Relaxed surfaces of Zr2Ni2Cu (Immm)

Miller indices refer to the conventional cell with roughly a = 4.0 Å, b = 5.1 Å, c = 7.6 Å. A slab's termination, or an adsorbate's site, needn't be the most stable one. Unless it was free, the lattice is the bulk crystal's, which may come from another functional.

A (112) slab (4 Cu, 8 Ni and 8 Zr atoms), relaxed in RPBE:
20
Lattice="5.0452 0 0 -1.0204 6.5215 0 0 0 23.4976" pbc="T T F"
Ni -0.24 5.624 7.704
Zr 3.54 3.313 7.991
Cu 0.727 1.471 8.066
Zr 2.384 6.386 8.4
Ni 1.032 3.83 8.642
Ni 2.424 1.866 9.864
Zr -0.035 5.82 10.269
Cu 2.533 4.237 10.526
Zr -0.03 2.503 10.77
Ni 3.596 0.125 11.048
Ni 4.02 4.59 12.45
Zr 2.601 2.212 12.727
Cu 0.037 0.479 12.971
Zr 1.585 5.417 13.228
Ni 0.147 2.849 13.634
Ni 1.538 0.885 14.856
Zr 4.211 4.851 15.097
Cu 1.843 3.245 15.432
Zr 4.076 1.402 15.506
Ni 1.791 5.613 15.794

A (112) slab with H added as an adsorbate (8 Cu, 1 H, 16 Ni and 16 Zr atoms), relaxed in RPBE with the first 20 atoms held:
41
Lattice="4.0248 6.5215 0 -6.0656 6.5215 0 0 0 23.4976" pbc="T T F"
Ni -0.24 5.624 6.454
Ni -1.261 12.145 6.454
Zr -1.505 3.313 6.741
Zr -2.526 9.834 6.741
Cu 0.727 1.471 6.816
Cu -0.293 7.992 6.816
Zr -2.661 6.386 7.15
Zr 2.384 6.386 7.15
Ni 1.032 3.83 7.392
Ni 0.012 10.351 7.392
Ni -3.642 8.388 8.614
Ni 1.404 8.388 8.614
Zr -5.08 5.82 9.019
Zr -0.035 5.82 9.019
Cu -2.512 4.237 9.276
Cu 2.533 4.237 9.276
Zr -0.03 2.503 9.52
Zr -1.051 9.025 9.52
Ni -2.47 6.647 9.798
Ni 2.575 6.647 9.798
Ni -1.017 4.588 11.208
Ni -2.047 11.116 11.203
Zr -3.455 8.725 11.472
Zr 1.583 8.735 11.48
Cu 0.044 0.481 11.714
Cu -0.988 6.995 11.738
Zr -3.452 5.408 11.983
Zr 1.589 5.409 11.983
Ni 0.164 2.85 12.373
Ni -0.881 9.375 12.367
Ni -4.509 7.414 13.589
Ni 0.549 7.416 13.59
Zr -0.843 4.889 13.89
Zr -1.8 11.405 13.858
Cu 1.87 3.256 14.164
Cu 0.809 9.773 14.153
Zr -0.931 1.425 14.251
Zr -1.978 7.918 14.294
Ni 1.826 5.628 14.538
Ni -3.237 5.624 14.62
H -1.805 6.101 15.421

A (112) slab with H added as an adsorbate (8 Cu, 1 H, 16 Ni and 16 Zr atoms), relaxed in RPBE with the first 20 atoms held:
41
Lattice="4.0248 6.5215 0 -6.0656 6.5215 0 0 0 23.4976" pbc="T T F"
Ni -0.24 5.624 6.454
Ni -1.261 12.145 6.454
Zr -1.505 3.313 6.741
Zr -2.526 9.834 6.741
Cu 0.727 1.471 6.816
Cu -0.293 7.992 6.816
Zr -2.661 6.386 7.15
Zr 2.384 6.386 7.15
Ni 1.032 3.83 7.392
Ni 0.012 10.351 7.392
Ni -3.642 8.388 8.614
Ni 1.404 8.388 8.614
Zr -5.08 5.82 9.019
Zr -0.035 5.82 9.019
Cu -2.512 4.237 9.276
Cu 2.533 4.237 9.276
Zr -0.03 2.503 9.52
Zr -1.051 9.025 9.52
Ni -2.47 6.647 9.798
Ni 2.575 6.647 9.798
Ni -1.024 4.595 11.207
Ni -2.053 11.128 11.209
Zr -3.469 8.736 11.468
Zr 1.596 8.749 11.469
Cu 0.034 0.493 11.719
Cu -0.982 7.005 11.71
Zr -3.477 5.41 11.991
Zr 1.584 5.433 11.983
Ni -0.859 9.383 12.343
Ni 0.178 2.872 12.398
Ni -4.54 7.389 13.601
Ni 0.504 7.446 13.584
Zr -0.826 4.855 13.855
Zr -1.906 11.323 13.905
Cu 0.836 9.793 14.146
Zr -0.953 1.422 14.243
Zr -1.991 7.971 14.236
Cu 1.78 3.25 14.272
Ni -3.244 5.635 14.541
Ni 1.744 5.678 14.535
H -2.676 9.744 15.128

A (112) slab with H added as an adsorbate (8 Cu, 1 H, 16 Ni and 16 Zr atoms), relaxed in RPBE with the first 20 atoms held:
41
Lattice="4.0248 6.5215 0 -6.0656 6.5215 0 0 0 23.4976" pbc="T T F"
Ni -0.24 5.624 6.454
Ni -1.261 12.145 6.454
Zr -1.505 3.313 6.741
Zr -2.526 9.834 6.741
Cu 0.727 1.471 6.816
Cu -0.293 7.992 6.816
Zr -2.661 6.386 7.15
Zr 2.384 6.386 7.15
Ni 1.032 3.83 7.392
Ni 0.012 10.351 7.392
Ni -3.642 8.388 8.614
Ni 1.404 8.388 8.614
Zr -5.08 5.82 9.019
Zr -0.035 5.82 9.019
Cu -2.512 4.237 9.276
Cu 2.533 4.237 9.276
Zr -0.03 2.503 9.52
Zr -1.051 9.025 9.52
Ni -2.47 6.647 9.798
Ni 2.575 6.647 9.798
Ni -1.02 4.605 11.206
Ni -2.057 11.139 11.204
Zr -3.459 8.738 11.458
Zr 1.59 8.739 11.49
Cu 0.035 0.493 11.723
Cu -0.966 7.002 11.724
Zr -3.448 5.414 11.982
Zr 1.561 5.406 11.991
Ni 0.181 2.867 12.332
Ni -0.895 9.373 12.336
Ni -4.502 7.436 13.583
Ni 0.555 7.409 13.606
Zr -1.837 11.41 13.842
Zr -0.822 4.756 13.967
Cu 1.897 3.285 14.146
Cu 0.717 9.791 14.147
Zr -1.953 7.938 14.234
Zr -0.899 1.527 14.301
Ni -3.238 5.647 14.527
Ni 1.856 5.666 14.54
H -0.677 3.251 15.351

A (112) slab with CO added as an adsorbate (1 C, 8 Cu, 16 Ni, 1 O and 16 Zr atoms), relaxed in RPBE with the first 20 atoms held:
42
Lattice="4.0248 6.5215 0 -6.0656 6.5215 0 0 0 23.4976" pbc="T T F"
Ni -0.24 5.624 6.454
Ni -1.261 12.145 6.454
Zr -1.505 3.313 6.741
Zr -2.526 9.834 6.741
Cu 0.727 1.471 6.816
Cu -0.293 7.992 6.816
Zr -2.661 6.386 7.15
Zr 2.384 6.386 7.15
Ni 1.032 3.83 7.392
Ni 0.012 10.351 7.392
Ni -3.642 8.388 8.614
Ni 1.404 8.388 8.614
Zr -5.08 5.82 9.019
Zr -0.035 5.82 9.019
Cu -2.512 4.237 9.276
Cu 2.533 4.237 9.276
Zr -0.03 2.503 9.52
Zr -1.051 9.025 9.52
Ni -2.47 6.647 9.798
Ni 2.575 6.647 9.798
Ni -1.021 4.604 11.201
Ni -2.026 11.108 11.192
Zr -3.42 8.732 11.532
Zr 1.593 8.735 11.457
Cu 0.056 0.485 11.704
Cu -0.986 7.005 11.729
Zr -3.493 5.372 11.957
Zr 1.609 5.43 11.996
Ni -0.808 9.374 12.341
Ni 0.167 2.861 12.364
Ni -4.493 7.398 13.567
Ni 0.529 7.411 13.596
Zr -0.821 4.883 13.817
Zr -1.868 11.293 13.995
Cu 0.883 9.787 14.145
Zr -0.953 1.412 14.208
Cu 1.798 3.273 14.156
Ni -3.225 5.637 14.488
Zr -1.94 8.032 14.464
Ni 1.777 5.662 14.603
C -2.446 9.986 15.574
O -2.431 9.015 16.389

A (112) slab with CO added as an adsorbate (1 C, 8 Cu, 16 Ni, 1 O and 16 Zr atoms), relaxed in RPBE with the first 20 atoms held:
42
Lattice="4.0248 6.5215 0 -6.0656 6.5215 0 0 0 23.4976" pbc="T T F"
Ni -0.24 5.624 6.454
Ni -1.261 12.145 6.454
Zr -1.505 3.313 6.741
Zr -2.526 9.834 6.741
Cu 0.727 1.471 6.816
Cu -0.293 7.992 6.816
Zr -2.661 6.386 7.15
Zr 2.384 6.386 7.15
Ni 1.032 3.83 7.392
Ni 0.012 10.351 7.392
Ni -3.642 8.388 8.614
Ni 1.404 8.388 8.614
Zr -5.08 5.82 9.019
Zr -0.035 5.82 9.019
Cu -2.512 4.237 9.276
Cu 2.533 4.237 9.276
Zr -0.03 2.503 9.52
Zr -1.051 9.025 9.52
Ni -2.47 6.647 9.798
Ni 2.575 6.647 9.798
Ni -1.023 4.592 11.2
Ni -2.024 11.122 11.191
Zr -3.459 8.721 11.486
Zr 1.622 8.719 11.489
Cu -0.967 6.996 11.699
Cu 0.019 0.484 11.761
Zr -3.472 5.392 11.97
Zr 1.605 5.397 11.994
Ni -0.835 9.365 12.32
Ni 0.17 2.874 12.385
Ni -4.465 7.441 13.567
Ni 0.522 7.426 13.572
Zr -0.818 4.894 13.838
Zr -1.838 11.415 13.969
Cu 1.868 3.277 14.137
Cu 0.818 9.8 14.137
Zr -1.922 7.965 14.244
Zr -0.951 1.473 14.455
Ni -3.191 5.654 14.537
Ni 1.751 5.648 14.581
C 3.556 6.055 15.633
O 3.295 7.026 16.413

A (112) slab with CO added as an adsorbate (1 C, 8 Cu, 16 Ni, 1 O and 16 Zr atoms), relaxed in RPBE with the first 20 atoms held:
42
Lattice="4.0248 6.5215 0 -6.0656 6.5215 0 0 0 23.4976" pbc="T T F"
Ni -0.24 5.624 6.454
Ni -1.261 12.145 6.454
Zr -1.505 3.313 6.741
Zr -2.526 9.834 6.741
Cu 0.727 1.471 6.816
Cu -0.293 7.992 6.816
Zr -2.661 6.386 7.15
Zr 2.384 6.386 7.15
Ni 1.032 3.83 7.392
Ni 0.012 10.351 7.392
Ni -3.642 8.388 8.614
Ni 1.404 8.388 8.614
Zr -5.08 5.82 9.019
Zr -0.035 5.82 9.019
Cu -2.512 4.237 9.276
Cu 2.533 4.237 9.276
Zr -0.03 2.503 9.52
Zr -1.051 9.025 9.52
Ni -2.47 6.647 9.798
Ni 2.575 6.647 9.798
Ni -1.013 4.601 11.192
Ni -2.011 11.096 11.207
Zr -3.457 8.749 11.527
Zr 1.562 8.685 11.451
Cu 0.066 0.46 11.714
Cu -0.979 7 11.748
Zr -3.418 5.381 11.929
Zr 1.632 5.41 11.988
Ni 0.105 2.834 12.323
Ni -0.84 9.348 12.387
Ni -4.466 7.381 13.577
Ni 0.535 7.348 13.665
Zr -0.754 4.933 13.849
Zr -1.673 11.382 13.917
Cu 0.95 9.796 14.079
Zr -0.948 1.342 14.231
Cu 1.473 3.165 14.27
Zr -1.961 8.141 14.414
Ni -3.098 5.68 14.481
Ni 1.908 5.564 14.756
C -3.323 10.549 15.402
O -2.139 9.976 15.676
